Relaxed surfaces of CsNiCuP2 (P4/nmm)

Miller indices refer to the conventional cell with roughly a = 3.9 Å, c = 14.5 Å. A slab's termination, or an adsorbate's site, needn't be the most stable one. Unless it was free, the lattice is the bulk crystal's, which may come from another functional.

A (001) slab (4 Cs, 4 Cu, 4 Ni and 8 P atoms), relaxed in r2SCAN with the first 6 atoms held:
20
Lattice="5.5711 0 0 0 5.5711 0 0 0 30.2871" pbc="T T F"
P 1.393 0 12.845
P 4.178 2.786 12.845
Cs 4.178 0 15.132
Cs 1.393 2.786 15.132
P 1.393 0 17.605
P 4.178 2.786 17.605
Cs 1.393 0 8.482
P 4.178 0 10.481
P 1.393 2.786 10.481
Cu 2.788 1.396 11.666
Cu 5.568 1.396 11.666
Cu 2.788 4.175 11.666
Cu 5.568 4.175 11.666
Ni 0.003 1.39 18.612
Ni 2.783 1.39 18.612
Ni 0.003 4.181 18.612
Ni 2.783 4.181 18.612
P 4.178 0 19.629
P 1.393 2.786 19.629
Cs 4.178 2.786 21.735

A (001) slab (4 Cs, 4 Cu, 4 Ni and 8 P atoms), relaxed in r2SCAN with the first 8 atoms held:
20
Lattice="3.9394 0 0 0 7.8787 0 0 0 27.8137" pbc="T T F"
Cs 0.985 0.985 12.682
Cs 0.985 4.924 12.682
P 2.955 2.955 14.969
P 2.955 6.894 14.969
Cu 2.955 0.985 16.153
Cu 0.985 2.955 16.153
Cu 2.955 4.924 16.153
Cu 0.985 6.894 16.153
P 1.438 1.468 8.418
P 0.532 5.407 8.418
Ni 3.402 1.003 9.216
Ni 0.545 3.345 9.205
Ni 2.507 4.942 9.216
Ni 1.425 7.284 9.205
P 2.527 2.905 10.087
P 3.382 6.845 10.087
P 0.985 0.985 17.379
P 0.985 4.924 17.379
Cs 2.955 2.955 19.331
Cs 2.954 6.894 19.331
